Relaxed surfaces of GeGaSe (P3m1)

Miller indices refer to the conventional cell with roughly a = 3.9 Å, c = 11.2 Å. A slab's termination, or an adsorbate's site, needn't be the most stable one. Unless it was free, the lattice is the bulk crystal's, which may come from another functional.

A (0001) slab (2 Ga, 2 Ge and 2 Se atoms), relaxed in r2SCAN+D4 with the first 2 atoms held:
6
Lattice="3.8589 0 0 -1.9294 3.3419 0 0 0 21.8644" pbc="T T F"
Ge 0 2.228 10.504
Ge 0 0 11.377
Se 0 0 6.966
Ga 0 2.228 8.074
Ga 0 0 13.796
Se 1.929 1.114 14.897

A (11-20) slab (12 Ga, 12 Ge and 12 Se atoms), relaxed in r2SCAN+D4:
36
Lattice="6.6838 0 0 0 11.2032 0 0 0 23.5872" pbc="T T F"
Ge 5.955 10.758 6.407
Se 1.168 3.723 6.909
Se 3.291 7.33 6.967
Ge 3.836 0.375 7.247
Ga 5.249 8.581 7.33
Ga 3.18 2.714 7.488
Ge 6.55 0.467 8.764
Ge 2.161 10.718 8.839
Ga 0.031 2.891 8.858
Se 6.627 7.236 8.903
Ga 2.19 8.263 8.861
Se 4.514 4.054 8.998
Ge 3.277 0.439 10.836
Se 1.141 3.952 10.812
Se 3.295 7.233 10.844
Ga 5.527 8.305 10.848
Ge 5.525 10.739 10.772
Ga 3.371 2.869 10.887
Ga 0.029 2.869 12.7
Se 6.637 7.233 12.743
Ga 2.186 8.305 12.739
Ge 6.619 0.439 12.751
Se 4.483 3.952 12.776
Ge 2.183 10.739 12.815
Se 1.172 4.054 14.59
Ga 3.373 2.891 14.729
Se 3.285 7.236 14.685
Ga 5.532 8.263 14.727
Ge 5.503 10.718 14.748
Ge 3.208 0.467 14.823
Ga 6.522 2.714 16.099
Ge 0.494 0.375 16.34
Ga 1.907 8.581 16.258
Se 6.633 7.33 16.62
Se 4.51 3.723 16.678
Ge 2.613 10.758 17.18

A (10-15) slab (12 Ga, 12 Ge and 12 Se atoms), relaxed in r2SCAN+D4 with the first 18 atoms held:
36
Lattice="3.8589 0 0 1.9294 20.1176 0 0 0 29.2069" pbc="T T F"
Ga 3.859 18.283 12.229
Ge 3.859 2.295 12.387
Ge 1.929 3.706 12.491
Ga 3.859 7.829 12.639
Se 3.859 15.818 12.553
Se 1.929 9.366 12.932
Ga 1.929 15.507 14.09
Ge 3.859 19.636 14.248
Ge 3.859 0.93 14.352
Se 1.929 13.042 14.414
Ga 1.929 5.053 14.5
Se 3.859 6.59 14.793
Ga 3.859 12.731 15.951
Ge 1.929 16.861 16.109
Ge 3.859 18.272 16.213
Se 3.859 10.266 16.275
Ga 3.859 2.277 16.361
Se 1.929 3.814 16.654
Se 3.859 3.92 6.901
Ga 1.929 3.458 8.185
Se 1.929 1.054 8.872
Ge 1.929 4.874 10.23
Ga 3.859 0.901 10.369
Se 1.929 18.55 10.734
Ge 3.859 6.086 10.944
Ga 1.929 10.427 17.839
Ge 3.859 13.973 18.071
Ge 1.929 15.427 18.06
Ga 3.859 19.649 18.202
Se 3.859 1.046 18.531
Ge 3.859 12.231 19.852
Ga 1.929 16.903 19.973
Ge 1.929 10.727 20.246
Se 3.859 18.396 20.372
Ga 3.859 14.09 21.381
Se 1.929 15.47 22.076

A (10-13) slab (10 Ga, 10 Ge and 10 Se atoms), relaxed in r2SCAN+D4 with the first 12 atoms held:
30
Lattice="3.8589 0 0 1.9294 15.0342 0 0 0 28.453" pbc="T T F"
Se 3.859 0.932 11.951
Ge 1.929 6.445 12.399
Ge 3.859 5.051 12.647
Ga 1.929 1.012 13.517
Se 3.859 9.809 13.915
Ga 1.929 8.247 14.012
Se 3.859 13.738 14.441
Ge 3.859 4.216 14.889
Ge 1.929 2.823 15.138
Ga 1.929 13.817 16.007
Se 1.929 7.58 16.405
Ga 3.859 6.018 16.502
Se 3.859 5.462 6.997
Ga 1.929 5.341 8.355
Se 1.929 3.114 9.526
Ge 1.929 7.211 10.009
Ge 3.859 8.58 10.414
Ga 3.859 3.235 11.02
Se 1.929 12.122 11.343
Ga 3.859 10.764 11.553
Se 1.929 11.512 16.957
Ge 1.929 1.923 17.389
Ge 3.859 0.514 17.758
Ga 3.859 12.062 18.431
Ga 1.929 3.82 18.887
Se 3.859 5.365 18.918
Ge 1.929 14.314 19.917
Ge 3.859 12.956 20.681
Ga 3.859 1.447 20.961
Se 1.929 2.951 21.287
